Relaxed surfaces of Hf2N4C (P-3m1)

Miller indices refer to the conventional cell with roughly a = 3.5 Å, c = 7.7 Å. A slab's termination, or an adsorbate's site, needn't be the most stable one. Unless it was free, the lattice is the bulk crystal's, which may come from another functional.

A (10-11) slab (4 C, 8 Hf and 16 N atoms), relaxed in r2SCAN+rVV10:
28
Lattice="3.5039 0 0 1.7519 8.5832 0 0 0 25.0618" pbc="T T F"
N 1.748 6.878 7.499
N 1.748 1.678 8.036
C 1.749 2.9 8.23
Hf 3.5 6.011 8.252
Hf 3.499 0.082 8.474
N 1.75 4.105 8.469
N 3.499 7.869 9.247
N 3.502 5.47 10.278
N 3.499 0.503 10.979
Hf 1.751 4.616 11.022
C 3.503 1.714 11.148
N 3.507 2.925 11.324
Hf 3.501 7.383 11.264
N 1.749 6.536 11.982
N 1.755 4.194 13.079
N 3.501 7.805 13.738
Hf 3.507 3.347 13.798
C 1.753 0.432 13.914
Hf 1.753 6.113 14.04
N 1.757 1.643 14.083
N 3.505 5.26 14.784
N 3.509 2.861 15.815
Hf 1.757 2.065 16.588
N 1.754 6.625 16.593
Hf 3.508 4.718 16.81
C 1.755 7.83 16.831
N 3.508 0.468 17.026
N 1.756 3.852 17.562
